Relaxed structures: Fm-3m ScB12(111) on P63/mmc Pt2Si3(0001)

4 cells of ScB12(111) on 7 of Pt2Si3(0001), with [01-1] along [5-4-10]; the film is strained by −1.3% and −1.3% in the plane and +0.2% along its normal. The learned potential PET-MAD placed the film on the substrate, for up to three pairs of terminations. DFT then relaxed up to 6 Å on each side of the interface, with the rest of the substrate held and the rest of the film rigid, and the same atoms of each slab alone.

The strained slab of Fm-3m ScB12(111) alone (144 B and 12 Sc atoms), relaxed in r2SCAN+rVV10:
156
Lattice="-1.9513 10.1392 0 -7.8052 -6.7595 0 0 0 25.6" pbc="T T F"
B -3.819 6.95 7.016
B -6.216 -4.909 7.06
B -2.277 -1.66 7.108
B -6.732 -1.361 7.074
B -5.561 -0.281 7.072
B -7.081 0.199 7.078
B -2.766 1.924 7.054
B -1.724 3.126 7.099
B -3.305 3.418 7.092
B -7.796 3.69 7.057
B -6.63 4.786 7.097
B -2.668 8.035 7.096
Sc -4.548 -2.768 7.719
Sc -0.608 0.645 7.719
Sc -5.526 2.292 7.705
Sc -1.603 5.702 7.705
B -6.871 -4.095 8.319
B -7.097 -2.39 8.293
B -2.966 -0.78 8.297
B -4.529 -0.054 8.322
B -3.114 0.928 8.318
B -7.756 1.025 8.318
B -8.172 2.693 8.304
B -0.658 3.333 8.318
B -3.987 4.278 8.309
B -5.546 5.003 8.299
B -4.137 5.994 8.323
B -1.604 8.265 8.306
B -7.815 -1.622 9.722
B -4.846 -1.108 9.724
B -1.91 -0.481 9.691
B -8.148 0.02 9.721
B -3.904 1.717 9.728
B -7.099 2.846 9.705
B -5.832 3.95 9.697
B -2.921 4.574 9.719
B -4.88 6.802 9.747
B -2.272 9.117 9.702
B -7.132 -5.043 9.784
B -5.829 -3.888 9.756
B -6.132 -2.179 9.751
B -3.211 -1.689 9.777
B -5.223 0.594 9.805
B -6.804 1.134 9.809
B -2.227 1.22 9.797
B -0.965 2.313 9.761
B -4.204 3.362 9.776
B -8.743 3.463 9.796
B -1.342 4.025 9.768
B -6.21 5.68 9.775
B -3.225 6.28 9.802
B -1.974 7.386 9.8
B -7.789 -4.276 11.219
B -6.472 -3.114 11.208
B -8.14 -2.55 11.201
B -3.89 -0.917 11.205
B -2.55 0.223 11.202
B -8.737 0.772 11.209
B -4.21 0.809 11.218
B -7.452 1.974 11.209
B -9.139 2.484 11.204
B -4.883 4.144 11.197
B -3.551 5.298 11.215
B -5.213 5.872 11.212
Sc -6.491 -0.514 11.899
Sc -2.588 2.866 11.899
Sc -7.467 4.556 11.899
Sc -3.564 7.935 11.899
B -5.534 -2.963 12.592
B -8.751 -1.842 12.59
B -4.209 -1.809 12.592
B -1.631 0.417 12.592
B -4.848 1.538 12.59
B -0.306 1.571 12.592
B -6.509 2.107 12.592
B -9.726 3.228 12.59
B -5.184 3.261 12.592
B -2.607 5.487 12.592
B -5.824 6.607 12.59
B -1.282 6.64 12.592
B -7.124 -5.001 14.043
B -5.863 -3.913 14.042
B -6.192 -2.196 14.04
B -7.764 -1.648 14.039
B -3.221 -1.621 14.043
B -4.873 -1.048 14.038
B -1.961 -0.533 14.042
B -8.099 0.069 14.043
B -5.185 0.588 14.039
B -6.839 1.157 14.042
B -2.289 1.184 14.04
B -3.862 1.732 14.039
B -0.97 2.332 14.038
B -7.167 2.874 14.04
B -8.74 3.422 14.039
B -4.197 3.448 14.043
B -5.848 4.022 14.038
B -1.282 3.967 14.039
B -2.936 4.537 14.042
B -6.16 5.657 14.039
B -3.265 6.254 14.04
B -4.837 6.802 14.039
B -1.946 7.401 14.038
B -2.258 9.037 14.039
B -7.45 -5.952 15.504
B -4.875 -3.712 15.457
B -3.547 -2.572 15.504
B -5.188 -1.988 15.501
B -8.425 -0.883 15.504
B -0.973 -0.332 15.457
B -5.851 1.358 15.457
B -1.285 1.392 15.501
B -4.523 2.497 15.504
B -6.163 3.082 15.501
B -1.948 4.737 15.457
B -2.261 6.461 15.501
Sc -7.468 -3.33 16.069
Sc -3.565 0.05 16.069
Sc -8.443 1.74 16.069
Sc -4.541 5.119 16.069
B -6.177 0.412 16.789
B -2.274 3.792 16.789
B -7.152 5.482 16.789
B -3.25 8.862 16.789
B -5.77 -1.262 16.934
B -7.517 -0.675 16.935
B -1.867 2.117 16.934
B -3.615 2.705 16.935
B -6.745 3.807 16.934
B -8.493 4.395 16.935
B -2.843 7.187 16.934
B -4.59 7.775 16.935
B -6.114 -4.274 18.181
B -6.316 -2.546 18.235
B -2.211 -0.894 18.181
B -5.249 0.156 18.203
B -7.09 0.796 18.181
B -2.413 0.833 18.235
B -7.292 2.523 18.235
B -1.346 3.535 18.203
B -3.187 4.175 18.181
B -6.224 5.225 18.203
B -3.389 5.903 18.235
B -2.322 8.605 18.203
B -7.939 -1.995 18.262
B -4.036 1.384 18.262
B -8.915 3.074 18.262
B -5.012 6.454 18.262
B -7.299 -5.426 18.571
B -3.396 -2.047 18.571
B -5.03 -1.491 18.583
B -8.275 -0.357 18.571
B -1.128 1.889 18.583
B -4.372 3.023 18.571
B -6.006 3.579 18.583
B -2.103 6.959 18.583
